Relaxed structures from a DFT study of these cases:
- MoO2Cl2 adsorbed on a full inhibitor layer of aniline (bound by aniline → C6H6N* + H*; 1.4 per nm²) on dried amorphous SiO2, with strained, exposed Si and 1.4 free OH per nm²
- the reaction MoO2Cl2 → MoO2Cl2* (in which the surface's O-Si bond parts) at a full inhibitor layer of aniline (bound by aniline → C6H6N* + H*; 1.4 per nm²) on dried amorphous SiO2, with strained, exposed Si and 1.4 free OH per nm²
- the reaction [C6H5N]H* + MoO2Cl2 → [C6H5N]MoO2Cl* + HCl at a full inhibitor layer of aniline (bound by aniline → C6H6N* + H*; 1.4 per nm²) on dried amorphous SiO2, with strained, exposed Si and 1.4 free OH per nm²
- MoO2Cl2 adsorbed on a full inhibitor layer of aniline (bound by aniline → C6H6N* + H*; 1.4 per nm²), less one molecule per cell, on dried amorphous SiO2, with strained, exposed Si and 1.4 free OH per nm²
- the reaction MoO2Cl2 → MoO2Cl2* (in which the surface's O-Si bond parts) at a full inhibitor layer of aniline (bound by aniline → C6H6N* + H*; 1.4 per nm²), less one molecule per cell, on dried amorphous SiO2, with strained, exposed Si and 1.4 free OH per nm²
- the reaction [C6H5N]H* + MoO2Cl2 → [C6H5N]MoO2Cl* + HCl at a full inhibitor layer of aniline (bound by aniline → C6H6N* + H*; 1.4 per nm²), less one molecule per cell, on dried amorphous SiO2, with strained, exposed Si and 1.4 free OH per nm²

They can include metastable forms and reference structures, such as a clean host or a free molecule. Learned potentials proposed many of the starting structures, and made any amorphous part.

A slab (C6Cl2H15MoNO60Si29), relaxed in r2SCAN+rVV10 with the first 34 atoms held:
114
Lattice="12.0481 0 0 -0.1842 12.0409 0 0 0 27.5" pbc="T T F"
H 6.495 8.504 6
H 1.397 2.37 6.221
H 5.891 4.253 6.189
H 11.44 11.547 6.235
O 0.269 11.591 6.618
O 0.771 2.226 6.933
O 8.161 3.645 7.092
H 10.633 4.226 7.212
Si 6.606 3.958 7.436
Si 6.571 8.685 7.449
Si 0.771 0.764 7.654
O 7.192 10.182 7.743
H 2.94 4.14 7.884
Si 9.444 3.98 8.027
O 5.941 2.668 8.148
O 7.549 7.546 8.092
O 5.076 8.57 8.086
O 2.237 0.405 8.21
O 6.488 5.182 8.481
O 9.145 0.083 8.704
O 11.695 0.874 8.784
O 9.067 5.368 8.81
O 3.884 10.753 8.875
O 9.703 2.679 8.951
Si 7.654 6.183 8.968
Si 7.948 10.878 9
Si 3.326 0.06 9.347
Si 10.2 1.178 9.301
Si 4.285 9.267 9.312
O 8.806 9.659 9.647
O 2.968 8.441 9.835
O 6.863 11.426 10.101
O 5.329 9.28 10.562
O 2.308 11.819 10.685
Si 2.936 4.257 9.362
O 2.959 5.858 9.491
O 4.484 1.148 9.655
Si 5.346 2.516 9.651
O 4.319 3.705 10.002
O 1.722 3.569 10.229
O 7.384 6.378 10.565
Si 2.86 7.018 10.582
O 6.57 2.654 10.711
O 10.309 1.029 10.897
Si 9.3 9.534 11.185
O 1.433 6.791 11.326
O 4.182 7.015 11.546
O 10.79 10.038 11.495
O 9.113 7.994 11.588
Si 7.135 11.514 11.683
O 9.083 3.138 11.808
Si 1.315 3.234 11.784
O 11.763 3.002 11.917
Si 7.793 7.136 11.929
Si 5.032 8.371 11.899
Si 7.586 2.521 11.964
O 8.248 10.415 12.037
O 7.869 0.926 12.125
Si 10.384 2.152 12.074
Si 2.091 0.243 12.196
O 2.111 1.889 12.281
O 6.497 7.983 12.458
O 0.394 11.828 12.532
O 1.708 4.562 12.686
O 5.868 11.32 12.656
Si 1.22 6.13 12.797
O 4.104 9.188 12.918
Si 11.423 10.61 12.891
O 6.945 3.066 13.345
O 8.211 6.278 13.252
O 2.922 11.575 13.271
O 10.288 1.402 13.486
O 11.78 6.142 13.461
O 0.319 9.404 13.452
O 2.018 7.214 13.732
H 6.214 5.415 13.847
H 3.96 4.467 13.902
O 10.219 11.066 13.868
Si 3.604 10.274 13.999
H 8.431 9.393 14.303
Si 6.132 11.601 14.264
Si 9.374 0.3 14.408
Si 1.276 8.519 14.411
O 8.989 8.616 14.446
O 7.748 11.325 14.513
Si 8.608 7.067 14.627
O 5.976 1.072 14.704
C 4.285 5.111 14.71
C 5.551 5.66 14.661
Si 7.065 2.29 14.797
O 2.477 9.508 14.919
O 4.918 10.691 14.896
O 8.5 1.627 15.043
Si 11.53 6.43 15.07
O 9.93 6.427 15.301
O 0.253 7.822 15.484
C 6.01 6.474 15.719
H 2.435 4.951 15.811
C 3.43 5.372 15.782
N 7.293 6.96 15.761
H 6.052 3.932 15.894
O 10.182 0.123 15.994
O 6.755 3.286 16.024
H 11.801 4.421 16.044
O 0.154 5.297 16.004
O 11.519 2.623 16.404
Cl 1.311 0.038 16.512
H 7.472 7.486 16.608
C 3.859 6.215 16.808
C 5.128 6.758 16.784
Mo 11.397 1.026 16.887
H 3.192 6.441 17.63
H 5.465 7.403 17.588
Cl 10.99 0.94 19.083

A slab (C6Cl2H15MoNO60Si29), relaxed in r2SCAN+rVV10 with the first 34 atoms held:
114
Lattice="12.0481 0 0 -0.1842 12.0409 0 0 0 27.5" pbc="T T F"
H 6.495 8.504 6
H 1.397 2.37 6.221
H 5.891 4.253 6.189
H 11.44 11.547 6.235
O 0.269 11.591 6.618
O 0.771 2.226 6.933
O 8.161 3.645 7.092
H 10.633 4.226 7.212
Si 6.606 3.958 7.436
Si 6.571 8.685 7.449
Si 0.771 0.764 7.654
O 7.192 10.182 7.743
H 2.94 4.14 7.884
Si 9.444 3.98 8.027
O 5.941 2.668 8.148
O 7.549 7.546 8.092
O 5.076 8.57 8.086
O 2.237 0.405 8.21
O 6.488 5.182 8.481
O 9.145 0.083 8.704
O 11.695 0.874 8.784
O 9.067 5.368 8.81
O 3.884 10.753 8.875
O 9.703 2.679 8.951
Si 7.654 6.183 8.968
Si 7.948 10.878 9
Si 3.326 0.06 9.347
Si 10.2 1.178 9.301
Si 4.285 9.267 9.312
O 8.806 9.659 9.647
O 2.968 8.441 9.835
O 6.863 11.426 10.101
O 5.329 9.28 10.562
O 2.308 11.819 10.685
Si 2.86 4.228 9.368
O 2.911 5.832 9.482
Si 5.314 2.533 9.631
O 4.495 1.139 9.654
O 4.242 3.672 10.006
O 1.627 3.525 10.225
O 6.585 2.756 10.612
O 7.395 6.356 10.574
Si 2.86 7.005 10.567
O 10.227 0.999 10.905
Si 9.24 9.569 11.241
O 1.446 6.762 11.324
O 4.195 6.996 11.509
O 9.063 8.019 11.581
O 10.704 10.036 11.726
Si 7.066 11.572 11.683
Si 1.254 3.154 11.795
Si 7.484 2.626 11.937
O 9.043 3.122 11.922
Si 7.776 7.123 11.948
Si 5.029 8.354 11.888
O 7.682 1.025 12.128
Si 10.275 2.048 12.142
O 11.716 2.816 12.064
O 8.218 10.514 12.078
Si 2.128 0.232 12.184
O 2.131 1.862 12.271
O 6.491 7.991 12.445
O 0.432 11.772 12.415
O 5.74 11.361 12.576
O 1.659 4.48 12.661
Si 1.225 6.05 12.766
O 4.119 9.141 12.939
Si 11.762 10.409 12.887
O 0.735 9.166 13.052
O 6.701 3.292 13.188
O 2.941 11.507 13.207
O 8.17 6.314 13.303
O 11.771 6.128 13.378
O 9.998 1.172 13.52
O 2.111 7.006 13.751
Si 3.582 10.232 13.994
H 5.838 5.943 14.091
Si 5.877 11.796 14.157
Si 1.422 8.377 14.314
O 9.021 8.691 14.308
H 8.358 9.388 14.352
O 11.264 10.772 14.415
O 5.658 1.278 14.479
H 3.554 5.177 14.529
O 7.483 11.649 14.475
Si 8.848 0.756 14.644
Si 6.589 2.609 14.674
Si 8.609 7.148 14.652
O 2.509 9.422 14.919
O 4.832 10.793 14.884
C 5.37 6.17 15.04
Si 11.539 6.436 14.987
O 8.094 2.109 15.063
C 4.072 5.737 15.296
O 9.96 6.496 15.254
O 0.255 7.855 15.319
Cl 1.624 0.526 15.464
H 5.583 4.34 15.736
O 9.692 0.062 15.847
O 6.066 3.508 15.866
O 0.186 5.31 15.909
N 7.443 7.14 15.896
Mo 11.355 11.888 15.929
H 11.841 4.437 16.013
C 6.101 6.811 16.048
C 3.453 5.985 16.515
H 2.442 5.646 16.692
Cl 11.396 2.038 16.838
H 7.829 7.516 16.754
O 11.58 10.898 17.235
C 5.468 7.077 17.267
C 4.16 6.677 17.491
H 6.021 7.586 18.05
H 3.697 6.89 18.446

A slab (C6Cl2H15MoNO60Si29), relaxed in r2SCAN+rVV10 with the first 34 atoms held:
114
Lattice="12.0481 0 0 -0.1842 12.0409 0 0 0 27.5" pbc="T T F"
H 6.495 8.504 6
H 1.397 2.37 6.221
H 5.891 4.253 6.189
H 11.44 11.547 6.235
O 0.269 11.591 6.618
O 0.771 2.226 6.933
O 8.161 3.645 7.092
H 10.633 4.226 7.212
Si 6.606 3.958 7.436
Si 6.571 8.685 7.449
Si 0.771 0.764 7.654
O 7.192 10.182 7.743
H 2.94 4.14 7.884
Si 9.444 3.98 8.027
O 5.941 2.668 8.148
O 7.549 7.546 8.092
O 5.076 8.57 8.086
O 2.237 0.405 8.21
O 6.488 5.182 8.481
O 9.145 0.083 8.704
O 11.695 0.874 8.784
O 9.067 5.368 8.81
O 3.884 10.753 8.875
O 9.703 2.679 8.951
Si 7.654 6.183 8.968
Si 7.948 10.878 9
Si 3.326 0.06 9.347
Si 10.2 1.178 9.301
Si 4.285 9.267 9.312
O 8.806 9.659 9.647
O 2.968 8.441 9.835
O 6.863 11.426 10.101
O 5.329 9.28 10.562
O 2.308 11.819 10.685
Si 2.86 4.229 9.367
O 2.912 5.832 9.482
Si 5.314 2.533 9.63
O 4.495 1.138 9.654
O 4.242 3.671 10.006
O 1.627 3.525 10.225
O 6.586 2.757 10.609
O 7.395 6.355 10.574
Si 2.86 7.005 10.566
O 10.227 1.002 10.906
Si 9.242 9.569 11.24
O 1.447 6.762 11.324
O 4.196 6.997 11.509
O 9.064 8.018 11.577
O 10.707 10.036 11.723
Si 7.069 11.572 11.683
Si 1.254 3.155 11.795
Si 7.482 2.629 11.935
O 9.04 3.126 11.918
Si 7.777 7.123 11.948
Si 5.031 8.354 11.888
O 7.68 1.028 12.128
Si 10.274 2.054 12.14
O 11.715 2.82 12.063
O 8.223 10.517 12.077
Si 2.13 0.232 12.184
O 2.13 1.863 12.272
O 6.492 7.99 12.446
O 0.433 11.774 12.419
O 5.746 11.355 12.578
O 1.663 4.48 12.661
Si 1.229 6.05 12.766
O 4.121 9.14 12.941
Si 11.761 10.411 12.887
O 0.735 9.17 13.056
O 6.695 3.296 13.183
O 2.945 11.508 13.206
O 8.174 6.317 13.304
O 11.775 6.126 13.38
O 9.993 1.185 13.521
O 2.113 7.009 13.75
Si 3.585 10.231 13.994
H 5.831 5.952 14.132
Si 5.88 11.793 14.158
Si 1.424 8.379 14.315
O 9.056 8.689 14.29
H 8.402 9.394 14.35
O 11.255 10.779 14.413
O 5.654 1.274 14.472
O 7.487 11.654 14.48
Si 8.844 0.771 14.646
H 3.538 5.227 14.612
Si 8.627 7.153 14.648
Si 6.574 2.612 14.667
O 2.512 9.423 14.919
O 4.835 10.79 14.885
Si 11.549 6.434 14.989
O 8.081 2.119 15.061
C 5.375 6.204 15.082
O 9.968 6.487 15.255
O 0.257 7.858 15.319
C 4.07 5.803 15.357
Cl 1.63 0.513 15.47
H 5.615 4.381 15.727
O 6.014 3.504 15.848
O 9.69 0.084 15.853
O 0.208 5.316 15.911
N 7.466 7.174 15.896
Mo 11.353 11.896 15.925
H 11.883 4.433 16.006
C 6.121 6.867 16.065
C 3.465 6.097 16.572
H 7.864 7.553 16.748
Cl 11.412 2.059 16.811
H 2.45 5.777 16.766
O 11.566 10.912 17.237
C 5.5 7.18 17.279
C 4.188 6.809 17.521
H 6.065 7.709 18.04
H 3.734 7.06 18.472

A slab (C6H15NO58Si29), relaxed in r2SCAN+rVV10 with the first 34 atoms held:
109
Lattice="12.0481 0 0 -0.1842 12.0409 0 0 0 25" pbc="T T F"
H 6.495 8.504 6
H 1.397 2.37 6.221
H 5.891 4.253 6.189
H 11.44 11.547 6.235
O 0.269 11.591 6.618
O 0.771 2.226 6.933
O 8.161 3.645 7.092
H 10.633 4.226 7.212
Si 6.606 3.958 7.436
Si 6.571 8.685 7.449
Si 0.771 0.764 7.654
O 7.192 10.182 7.744
H 2.94 4.14 7.884
Si 9.444 3.98 8.027
O 5.941 2.668 8.148
O 7.549 7.546 8.092
O 5.076 8.57 8.086
O 2.237 0.405 8.21
O 6.488 5.182 8.481
O 9.145 0.083 8.704
O 11.695 0.874 8.784
O 9.067 5.368 8.81
O 3.884 10.753 8.875
O 9.703 2.679 8.951
Si 7.654 6.183 8.968
Si 7.948 10.878 9.001
Si 3.326 0.06 9.347
Si 10.2 1.178 9.301
Si 4.285 9.267 9.312
O 8.806 9.659 9.647
O 2.968 8.441 9.835
O 6.863 11.426 10.101
O 5.329 9.28 10.562
O 2.308 11.819 10.685
Si 2.936 4.26 9.358
O 2.948 5.859 9.492
O 4.484 1.15 9.653
Si 5.345 2.518 9.664
O 4.322 3.714 9.996
O 1.724 3.558 10.215
O 7.379 6.373 10.56
Si 2.858 7.019 10.584
O 6.514 2.642 10.806
O 10.328 1.018 10.881
Si 9.251 9.529 11.211
O 1.432 6.807 11.331
O 4.181 7.014 11.543
O 9.105 7.983 11.585
O 10.689 10.101 11.644
O 9.071 3.156 11.698
Si 7.084 11.514 11.681
Si 1.314 3.239 11.772
O 11.755 3.021 11.891
Si 7.793 7.109 11.937
Si 5.036 8.362 11.902
Si 10.373 2.193 11.995
Si 7.61 2.504 11.995
O 8.157 10.378 12.045
O 7.909 0.899 12.11
Si 2.07 0.238 12.197
O 2.087 1.883 12.27
O 6.501 7.971 12.454
O 5.785 11.447 12.632
O 0.37 11.829 12.563
O 1.704 4.565 12.663
Si 1.219 6.131 12.796
O 4.119 9.196 12.919
Si 11.409 10.635 13.007
O 8.21 6.218 13.225
O 2.891 11.56 13.267
O 10.167 1.409 13.374
O 11.775 6.142 13.443
O 7.194 2.966 13.488
O 0.28 9.411 13.533
H 6.1 5.431 13.648
H 4.009 4.19 13.71
O 2.012 7.21 13.741
Si 3.58 10.265 13.998
O 10.279 11.145 14.11
Si 9.291 0.273 14.208
Si 6.086 11.639 14.248
Si 1.263 8.494 14.45
H 8.266 9.239 14.359
O 7.711 11.31 14.372
C 5.51 5.445 14.549
O 8.905 8.526 14.471
C 4.328 4.726 14.595
Si 8.541 6.955 14.657
O 6.086 1.088 14.837
Si 7.27 2.209 14.947
O 2.468 9.493 14.923
O 4.89 10.729 14.88
Si 11.51 6.379 15.06
O 8.677 1.409 15.251
O 9.918 6.363 15.285
O 0.243 7.769 15.501
C 5.984 6.104 15.688
N 7.23 6.741 15.735
H 2.681 4.041 15.793
C 3.568 4.664 15.758
O 0.059 5.16 15.945
O 7.006 3.249 16.14
H 0.987 5.235 16.187
H 7.385 7.176 16.635
H 7.707 3.368 16.782
C 5.189 6.085 16.84
C 4.002 5.369 16.876
H 5.53 6.609 17.729
H 3.431 5.343 17.798

A slab (C6Cl2H15MoNO60Si29), relaxed in r2SCAN+rVV10 with the first 34 atoms held:
114
Lattice="12.0481 0 0 -0.1842 12.0409 0 0 0 27.5" pbc="T T F"
H 6.495 8.504 6
H 1.397 2.37 6.221
H 5.891 4.253 6.189
H 11.44 11.547 6.235
O 0.269 11.591 6.618
O 0.771 2.226 6.933
O 8.161 3.645 7.092
H 10.633 4.226 7.212
Si 6.606 3.958 7.436
Si 6.571 8.685 7.449
Si 0.771 0.764 7.654
O 7.192 10.182 7.743
H 2.94 4.14 7.884
Si 9.444 3.98 8.027
O 5.941 2.668 8.148
O 7.549 7.546 8.092
O 5.076 8.57 8.086
O 2.237 0.405 8.21
O 6.488 5.182 8.481
O 9.145 0.083 8.704
O 11.695 0.874 8.784
O 9.067 5.368 8.81
O 3.884 10.753 8.875
O 9.703 2.679 8.951
Si 7.654 6.183 8.968
Si 7.948 10.878 9
Si 3.326 0.06 9.347
Si 10.2 1.178 9.301
Si 4.285 9.267 9.312
O 8.806 9.659 9.647
O 2.968 8.441 9.835
O 6.863 11.426 10.101
O 5.329 9.28 10.562
O 2.308 11.819 10.685
Si 2.931 4.259 9.355
O 2.972 5.86 9.467
O 4.489 1.148 9.655
Si 5.345 2.521 9.664
O 4.312 3.707 9.995
O 1.712 3.574 10.215
O 7.389 6.39 10.563
Si 2.856 7.012 10.563
O 6.518 2.677 10.798
O 10.326 1.026 10.883
Si 9.244 9.538 11.216
O 1.416 6.781 11.276
O 4.168 7.012 11.541
O 10.691 10.095 11.63
O 9.079 3.163 11.719
O 9.077 8.008 11.67
Si 7.078 11.532 11.68
Si 1.317 3.246 11.777
O 11.758 3.018 11.918
Si 5.01 8.368 11.897
Si 10.373 2.186 12.015
Si 7.606 2.527 11.995
Si 7.759 7.111 11.957
O 8.152 10.393 12.042
O 7.883 0.924 12.093
Si 2.07 0.245 12.195
O 2.092 1.888 12.26
O 6.47 7.978 12.468
O 5.772 11.442 12.618
O 0.37 11.832 12.556
O 1.73 4.575 12.658
Si 1.228 6.139 12.758
O 4.095 9.21 12.901
Si 11.407 10.639 12.997
O 8.133 6.215 13.259
O 2.893 11.577 13.268
O 10.157 1.388 13.385
O 11.796 6.145 13.424
O 7.177 3 13.487
O 0.264 9.41 13.534
O 2.023 7.25 13.659
Si 3.577 10.279 13.993
H 7.851 9.041 14.146
O 10.26 11.119 14.088
Si 9.284 0.26 14.247
Si 6.077 11.636 14.235
O 7.696 11.324 14.34
H 5.714 5.087 14.441
Si 1.283 8.504 14.425
Si 8.482 6.866 14.719
O 8.399 8.491 14.714
O 6.057 1.084 14.812
H 3.274 5.094 14.847
Si 7.24 2.206 14.927
O 2.469 9.509 14.914
O 4.893 10.718 14.871
Si 11.561 6.384 15.041
O 8.641 1.423 15.242
C 5.29 5.669 15.249
O 9.967 6.526 15.239
C 3.925 5.675 15.487
O 0.316 7.744 15.492
O 0.075 5.154 15.908
N 7.551 6.208 16.003
O 6.915 3.287 16.069
C 6.14 6.351 16.123
H 8.972 9.631 16.14
H 11.449 4.561 16.279
C 3.396 6.39 16.557
H 2.33 6.363 16.75
O 9.708 4.169 16.878
H 6.766 3.005 16.977
Cl 9.236 10.476 17.091
C 5.612 7.103 17.173
Mo 8.553 5.303 17.418
C 4.239 7.123 17.382
H 6.283 7.65 17.826
H 3.832 7.697 18.205
O 7.463 4.549 18.46
Cl 9.641 6.881 18.616

A slab (C6ClH14MoNO60Si29), relaxed in r2SCAN+rVV10 with the first 34 atoms held:
112
Lattice="12.0481 0 0 -0.1842 12.0409 0 0 0 27.5" pbc="T T F"
H 6.495 8.504 6
H 1.397 2.37 6.221
H 5.891 4.253 6.189
H 11.44 11.547 6.235
O 0.269 11.591 6.618
O 0.771 2.226 6.933
O 8.161 3.645 7.092
H 10.633 4.226 7.212
Si 6.606 3.958 7.436
Si 6.571 8.685 7.449
Si 0.771 0.764 7.654
O 7.192 10.182 7.743
H 2.94 4.14 7.884
Si 9.444 3.98 8.027
O 5.941 2.668 8.148
O 7.549 7.546 8.092
O 5.076 8.57 8.086
O 2.237 0.405 8.21
O 6.488 5.182 8.481
O 9.145 0.083 8.704
O 11.695 0.874 8.784
O 9.067 5.368 8.81
O 3.884 10.753 8.875
O 9.703 2.679 8.951
Si 7.654 6.183 8.968
Si 7.948 10.878 9
Si 3.326 0.06 9.347
Si 10.2 1.178 9.301
Si 4.285 9.267 9.312
O 8.806 9.659 9.647
O 2.968 8.441 9.835
O 6.863 11.426 10.101
O 5.329 9.28 10.562
O 2.308 11.819 10.685
Si 2.944 4.26 9.355
O 2.976 5.861 9.471
O 4.486 1.148 9.653
Si 5.35 2.515 9.665
O 4.327 3.71 9.997
O 1.73 3.569 10.215
O 7.377 6.37 10.564
Si 2.854 7.013 10.567
O 6.524 2.636 10.801
O 10.333 1.026 10.881
Si 9.244 9.523 11.215
O 1.415 6.771 11.284
O 4.162 7.015 11.547
O 9.084 7.979 11.602
O 10.688 10.082 11.647
O 9.077 3.159 11.712
Si 7.084 11.522 11.681
Si 1.327 3.244 11.774
O 11.763 3.037 11.895
Si 7.765 7.108 11.948
Si 5.016 8.365 11.899
Si 10.384 2.198 11.999
Si 7.612 2.51 12
O 8.156 10.384 12.042
O 7.915 0.904 12.121
Si 2.07 0.237 12.197
O 2.083 1.88 12.264
O 6.474 7.967 12.458
O 5.785 11.457 12.63
O 0.375 11.81 12.561
O 1.742 4.567 12.661
Si 1.238 6.129 12.769
O 4.111 9.213 12.91
Si 11.407 10.624 13.009
O 8.159 6.235 13.264
O 2.899 11.575 13.268
O 10.19 1.401 13.371
O 7.18 2.982 13.488
O 11.814 6.115 13.459
O 0.257 9.397 13.56
O 2.03 7.248 13.662
Si 3.586 10.28 13.997
O 10.271 11.134 14.103
Si 9.294 0.271 14.198
Si 6.086 11.648 14.248
Si 1.292 8.495 14.436
O 8.717 8.584 14.436
H 8.109 9.328 14.361
O 7.708 11.305 14.37
H 5.917 5.138 14.485
Si 8.54 7.007 14.658
O 6.087 1.097 14.831
H 3.472 4.917 14.803
Si 7.275 2.213 14.947
O 2.475 9.508 14.916
O 4.896 10.734 14.879
Si 11.563 6.372 15.068
O 8.681 1.41 15.227
C 5.399 5.743 15.218
O 9.963 6.51 15.261
C 4.032 5.618 15.411
O 0.337 7.721 15.51
O 0.025 5.135 15.963
C 6.133 6.592 16.05
N 7.554 6.565 16.002
O 7.039 3.24 16.152
H 11.383 4.599 16.378
C 3.388 6.356 16.397
H 2.328 6.221 16.57
H 7.814 3.362 16.719
C 5.481 7.38 16.998
O 9.46 4.449 17.142
C 4.11 7.26 17.167
Mo 8.649 5.925 17.49
H 6.061 8.051 17.621
H 3.609 7.857 17.919
Cl 10.055 7.48 18.354
O 7.488 5.59 18.648
